Relaxed point defects in Cd2Ta2O7 (Fd-3m)

Each is one defect in a periodic cell, named by the atoms that it adds and removes. Nearby atoms may have rearranged, and its site needn't be the most stable one. Unless it was free, the lattice is the bulk crystal's, which may come from another functional.

Ta in place of one O atom (Cd16O55Ta17, charge +7), loosely relaxed in r2SCAN:
88
Lattice="0 10.391 0 -10.391 0 0 0 0 10.391" pbc="T T T"
Ta -7.871 7.808 0.118
O -1.347 3.946 0.648
O -9.287 1.52 1.074
O -1.885 1.336 1.237
O -9.052 4.544 1.183
O -3.723 6.358 1.162
O -0.591 6.583 1.186
O -4.01 3.196 1.342
O -7.022 6.502 1.336
O -6.439 9.728 1.297
O -4.002 9.79 1.335
O -8.981 8.531 1.476
O -1.255 9.094 1.844
O -6.478 3.81 1.952
Cd -8.393 0.138 2.456
Ta -2.355 0.055 2.528
Cd -0.042 2.726 2.512
Ta -7.87 5.101 2.609
Cd -2.421 5.189 2.555
Cd -5.18 7.105 2.552
Ta -0.015 7.714 2.669
Ta -5.109 2.901 2.916
Ta -5.357 10.105 2.891
O -3.993 1.26 3.171
O -6.428 1.311 3.312
O -9.229 6.334 3.31
O -8.515 3.703 3.766
O -4.082 4.174 3.831
O -1.503 7.165 3.793
O -3.561 9.236 3.752
O -1.253 0.744 3.873
O -1.202 3.917 3.91
O -6.656 5.868 4.009
O -9.698 8.986 3.998
O -6.252 8.959 4.034
O -8.987 1.12 4.445
O -4.138 6.59 4.519
O -6.104 3.381 4.896
Ta -2.746 7.864 5.124
Ta -7.867 2.47 5.173
Cd -10.377 5.17 5.222
Ta -5.219 5.193 5.249
Cd -2.456 2.672 5.264
Cd -7.797 7.71 5.28
Ta -0.019 10.32 5.265
O -1.512 9.206 5.818
Cd -5.188 0.043 5.887
O -0.598 1.418 6.388
O -8.909 3.327 6.447
O -2.136 6.58 6.422
O -4.147 8.467 6.394
O -7.031 1.25 6.485
O -9.169 6.485 6.5
O -3.73 1.439 6.625
O -4.02 4.462 6.554
O -6.034 6.299 6.692
O -9.24 9.679 6.65
O -1.288 3.991 7.025
O -6.671 8.967 7.126
Cd -2.421 0.042 7.79
Ta -0.058 2.64 7.798
Cd -7.932 5.167 7.815
Ta -2.612 5.245 7.752
Cd -10.379 7.761 7.818
Ta -5.219 7.751 7.802
Cd -5.114 2.657 7.879
Ta -7.88 10.378 7.885
O -9.069 1.405 8.444
O -4.024 6.444 8.533
O -4.097 9.182 8.795
O -1.359 1.952 9.025
O -6.496 3.943 9.043
O -9.675 4.01 8.971
O -1.286 5.962 9.006
O -3.314 3.915 9.08
O -1.209 9.075 9.069
O -6.494 0.65 9.179
O -8.523 9.215 9.281
O -8.908 6.534 9.65
O -6.102 8.11 9.622
O -4.029 1.268 9.805
Ta -5.12 10.08 10.087
Cd -0.047 0.089 10.253
Cd -7.864 2.71 10.269
Cd -5.115 5.107 10.335
Ta -0.054 5.176 10.349
Cd -2.452 7.726 10.327
Ta -2.733 2.612 10.375

Ta in place of one O atom (Cd16O55Ta17, charge -1), loosely relaxed in r2SCAN:
88
Lattice="0 10.391 0 -10.391 0 0 0 0 10.391" pbc="T T T"
O -1.329 3.923 0.669
O -6.467 9.062 0.669
Ta -9.094 1.324 1.27
O -5.801 1.295 1.298
O -1.986 1.298 1.294
O -3.899 3.341 1.296
O -9.095 4.577 1.298
O -7.052 6.488 1.294
O -3.899 6.494 1.299
O -0.75 6.496 1.291
O -9.093 8.4 1.292
O -3.892 9.639 1.292
O -6.471 3.919 1.934
O -1.325 9.065 1.923
Ta -2.608 -0.001 2.598
Ta -5.186 2.603 2.6
Ta -7.792 5.206 2.603
Cd -2.652 5.25 2.621
Cd -5.144 7.74 2.624
Ta -0.005 7.785 2.595
Cd -7.555 10.148 2.838
Cd -0.257 2.846 2.856
O -3.894 1.299 3.345
O -9.097 6.492 3.341
O -1.319 0.663 3.915
O -6.466 1.922 3.924
O -8.466 3.923 3.924
O -4.47 3.904 3.908
O -6.486 5.921 3.905
O -1.312 7.072 3.899
O -9.718 9.063 3.919
O -3.319 9.082 3.901
O -1.477 4.079 4.072
O -6.323 8.925 4.061
O -3.899 6.494 4.481
O -9.092 1.297 4.584
Ta -7.789 2.6 5.205
Ta -5.199 5.195 5.189
Cd -0.027 5.253 5.244
Cd -7.768 7.749 5.248
Ta -2.595 7.798 5.184
Cd -5.143 10.366 5.239
Ta -0.003 10.387 5.204
Cd -2.657 2.635 5.253
O -6.484 3.908 5.911
O -1.309 9.079 5.91
O -7.053 1.3 6.498
O -3.901 1.297 6.49
O -0.751 1.296 6.488
O -9.091 3.338 6.497
O -3.899 4.486 6.493
O -9.093 6.493 6.489
O -5.906 6.494 6.492
O -1.888 6.492 6.487
O -3.896 8.503 6.489
O -9.092 9.636 6.489
O -1.315 3.902 7.062
O -6.486 9.08 7.061
Cd -5.133 2.631 7.733
Cd -7.762 5.254 7.73
Cd -0.025 7.739 7.732
Cd -2.659 10.359 7.734
Ta -0.008 2.6 7.778
Ta -2.589 5.196 7.793
Ta -5.197 7.803 7.791
Ta -7.79 10.385 7.782
O -9.1 1.291 8.402
O -3.896 6.495 8.497
O -6.305 4.086 8.902
O -1.479 8.91 8.904
O -6.472 0.658 9.066
O -1.331 1.926 9.059
O -9.733 3.918 9.062
O -3.316 3.911 9.078
O -1.308 5.92 9.078
O -6.478 7.075 9.079
O -8.466 9.058 9.058
O -4.468 9.084 9.076
O -3.904 1.302 9.643
O -9.085 6.483 9.643
Cd -7.522 2.863 10.128
Cd -0.26 10.131 10.132
Ta -2.612 2.602 10.381
Ta -0.004 5.201 10.387
Cd -5.134 5.261 10.351
Cd -2.649 7.736 10.361
Ta -7.789 7.778 10.382
Ta -5.186 10.383 10.388

Ta in place of one O atom (Cd16O55Ta17, charge +2, atomic moments summing to 0.7 μB), loosely relaxed in r2SCAN:
88
Lattice="0 10.391 0 -10.391 0 0 0 0 10.391" pbc="T T T"
Ta -5.14 10.318 0.021
Ta -7.706 7.76 0.056
Ta -10.15 2.356 0.241
O -1.191 3.807 0.647
O -6.37 8.994 0.72
O -1.687 1.349 1.229
O -9.161 4.322 1.235
O -3.739 9.707 1.243
O -5.719 1.267 1.316
O -3.848 3.363 1.335
O -7.13 6.364 1.272
O -3.925 6.509 1.34
O -0.76 6.487 1.323
O -9.039 8.403 1.351
O -6.476 3.804 1.89
O -1.176 9.099 1.893
Cd -8.384 0.715 2.011
Ta -2.471 0.038 2.547
Ta -7.842 5.053 2.554
Cd -5.19 7.79 2.648
Ta -5.151 2.56 2.664
Cd -2.641 5.236 2.675
Ta -10.338 7.762 2.679
Cd -0.074 2.628 3.041
O -3.752 1.338 3.263
O -9.128 6.359 3.26
O -3.177 9.123 3.842
O -1.216 0.689 3.922
O -8.495 3.792 3.907
O -4.45 3.897 3.91
O -6.541 5.763 3.864
O -1.306 7.063 3.903
O -6.411 1.866 3.968
O -9.673 8.981 4.023
O -1.403 4.004 4.077
O -6.319 8.916 4.069
O -3.92 6.506 4.477
O -9.059 1.251 4.643
Ta -7.72 2.548 5.234
Cd -2.706 2.617 5.219
Ta -5.233 5.214 5.155
Cd -0.02 5.297 5.214
Cd -7.739 7.787 5.196
Ta -2.629 7.825 5.151
Ta -10.364 10.318 5.246
Cd -5.192 10.335 5.193
O -6.467 3.882 5.924
O -1.32 9.071 5.936
O -3.927 1.251 6.463
O -0.764 1.257 6.549
O -9.045 3.355 6.536
O -3.902 4.46 6.479
O -9.047 6.507 6.466
O -5.902 6.495 6.483
O -1.884 6.494 6.473
O -3.929 8.497 6.461
O -7.127 1.322 6.627
O -9.143 9.707 6.646
O -1.306 3.899 7.129
O -6.55 9.111 7.22
Ta -0.015 2.626 7.633
Cd -5.166 2.614 7.689
Ta -2.658 5.248 7.729
Cd -0.024 7.757 7.674
Cd -2.647 10.309 7.744
Cd -7.709 5.236 7.751
Ta -5.233 7.824 7.765
Ta -7.843 0.033 7.921
O -3.906 6.494 8.515
O -9.162 1.344 8.702
O -6.318 3.997 8.985
O -1.407 8.901 8.974
O -3.271 3.897 9.073
O -1.306 5.851 9.071
O -6.473 7.062 9.096
O -4.437 9.07 9.07
O -6.461 0.687 9.165
O -1.182 1.94 9.204
O -9.737 3.802 9.2
O -8.495 9.097 9.214
O -3.837 1.258 9.618
O -9.055 6.485 9.631
Cd -7.353 2.623 10.324
Cd -0.052 9.879 10.339
Ta -2.751 2.627 10.365
Cd -5.172 5.289 10.369
Ta -0.018 5.38 10.366
Cd -2.713 7.757 10.362

Ta in place of one O atom (Cd16O55Ta17, charge +4, atomic moments summing to 0.7 μB), loosely relaxed in r2SCAN:
88
Lattice="0 10.391 0 -10.391 0 0 0 0 10.391" pbc="T T T"
Cd -6.977 2.575 0.021
Cd -2.689 7.796 0.018
Ta -5.04 10.314 0.016
Ta -2.588 2.558 0.053
Ta -7.761 7.907 0.079
Cd -0.079 10.126 0.136
O -0.956 3.731 0.627
O -6.404 9.115 0.785
O -8.989 4.333 0.9
O -7.159 6.429 1.212
O -5.602 1.307 1.292
O -3.923 6.509 1.348
O -3.767 9.62 1.304
O -1.857 1.272 1.368
O -3.665 3.336 1.433
O -0.854 6.497 1.351
O -9.004 8.492 1.512
O -6.328 3.878 1.855
O -1.19 9.063 1.975
Ta -7.769 5.074 2.485
Cd -7.769 10.344 2.642
Ta -5.047 2.582 2.68
Cd -2.656 5.223 2.699
Ta -10.369 7.72 2.728
Cd -5.168 7.792 2.654
Ta -2.525 10.345 2.65
Cd -0.095 2.451 2.862
O -9.226 6.205 3.128
O -3.785 1.286 3.38
O -8.498 3.637 3.611
O -6.605 5.817 3.828
O -6.416 1.812 3.875
O -1.338 7.023 3.948
O -6.472 9.043 3.944
O -3.291 9.06 3.92
O -1.21 0.624 3.965
O -4.48 3.895 3.978
O -1.371 3.899 3.979
O -9.634 8.812 4.159
O -9.01 1.069 4.489
O -3.995 6.488 4.494
Ta -7.779 2.515 5.074
Cd -2.695 2.577 5.19
Ta -5.311 5.209 5.181
Cd -0.056 5.252 5.168
Ta -2.662 7.746 5.223
Cd -7.75 7.757 5.244
Cd -5.16 10.332 5.189
Ta -10.364 10.235 5.269
O -6.659 3.928 5.812
O -1.316 8.989 5.952
O -9.278 3.28 6.203
O -3.921 1.244 6.481
O -0.832 1.174 6.548
O -1.995 6.41 6.519
O -9.122 6.494 6.484
O -6.005 6.542 6.455
O -3.97 8.486 6.495
O -7.175 1.396 6.563
O -4.088 4.462 6.557
O -9.186 9.815 6.756
O -1.492 3.811 7.089
O -6.571 9.175 7.17
Ta -0.113 2.628 7.461
Cd -5.201 2.592 7.66
Cd -0.052 7.805 7.733
Cd -7.764 5.243 7.75
Ta -2.797 5.182 7.795
Ta -5.288 7.815 7.778
Cd -2.647 10.287 7.768
Ta -7.764 0.106 7.911
O -4.052 6.451 8.523
O -8.999 1.67 8.655
O -6.305 4.046 8.941
O -9.758 4.096 8.87
O -6.322 0.742 9.107
O -1.438 5.898 9.103
O -6.62 7.178 9.07
O -4.462 9.029 9.087
O -1.36 9.001 9.088
O -3.247 3.855 9.17
O -0.963 1.963 9.282
O -8.487 9.363 9.342
O -3.661 1.184 9.661
O -9.231 6.756 9.689
Ta -9.697 2.721 10.262
Ta -0.104 5.533 10.339
Cd -5.19 5.326 10.385

Ta in place of one Cd atom (Cd15O56Ta17, charge +3), loosely relaxed in r2SCAN:
88
Lattice="0 10.391 0 -10.391 0 0 0 0 10.391" pbc="T T T"
Ta -5.231 0.008 0.013
Cd -7.742 2.764 0.004
Cd -5.148 5.174 0.049
Ta -0.002 5.189 0.009
Ta -2.511 2.468 0.09
Cd -2.62 7.83 0.11
O -1.236 3.848 0.713
O -6.724 9.29 0.657
O -9.447 8.777 0.918
O -9.271 1.101 1.028
O -5.969 1.495 1.092
O -3.855 3.235 1.275
O -9.031 4.508 1.278
O -0.701 6.503 1.264
O -7.143 6.676 1.317
O -3.912 6.482 1.361
O -4.157 9.748 1.513
O -1.904 1.327 1.568
O -6.445 4.09 1.861
O -1.602 9.016 1.902
Ta -5.245 2.655 2.536
Ta -0.097 7.916 2.51
Cd -0.132 2.539 2.611
Cd -2.629 5.193 2.631
Ta -7.815 5.305 2.613
Cd -7.813 10.381 2.598
Cd -5.197 7.79 2.662
Ta -2.739 10.384 2.731
O -9.066 6.716 3.142
O -4.089 1.303 3.359
O -6.729 1.949 3.662
O -9.745 9.292 3.677
O -4.543 3.917 3.864
O -1.356 3.906 3.912
O -6.5 5.976 3.923
O -1.261 7.146 3.876
O -6.507 9.106 3.904
O -8.585 4.092 3.95
O -1.511 0.654 4.131
O -3.359 9.085 4.091
O -9.298 1.456 4.421
O -3.856 6.471 4.555
Ta -7.859 2.659 5.077
Cd -0.045 5.225 5.139
Cd -7.796 7.779 5.147
Cd -5.166 0.003 5.162
Cd -2.665 2.601 5.191
Ta -5.202 5.193 5.201
Ta -2.537 7.736 5.25
Ta -0.016 10.389 5.219
O -6.556 3.912 5.831
O -1.105 8.919 5.959
O -7.067 1.308 6.32
O -8.913 9.689 6.311
O -9.059 6.433 6.425
O -3.906 1.288 6.508
O -3.919 4.423 6.511
O -1.855 6.326 6.478
O -9.068 3.158 6.565
O -5.834 6.47 6.566
O -0.658 1.117 6.701
O -3.67 8.446 6.731
O -6.331 9.081 7.068
O -1.319 3.727 7.152
Ta -7.596 0.003 7.587
Cd -7.734 5.201 7.735
Cd -0.012 7.63 7.745
Cd -2.599 0.01 7.807
Ta -10.356 2.588 7.824
Cd -5.154 2.614 7.792
Ta -2.621 5.095 7.823
Ta -5.086 7.736 7.855
O -9.029 1.148 8.582
O -3.95 6.312 8.602
O -6.329 0.709 8.909
O -8.594 9.233 9.017
O -3.142 3.683 9.079
O -9.622 3.839 9.131
O -6.421 3.966 9.051
O -1.285 5.871 9.062
O -6.574 7.239 9.067
O -4.441 8.94 9.301
O -1.038 9.277 9.254
O -0.932 1.601 9.421
O -9.127 6.534 9.63
O -3.695 1.104 9.739
Ta -9.975 0 9.966
Ta -7.834 7.808 10.356
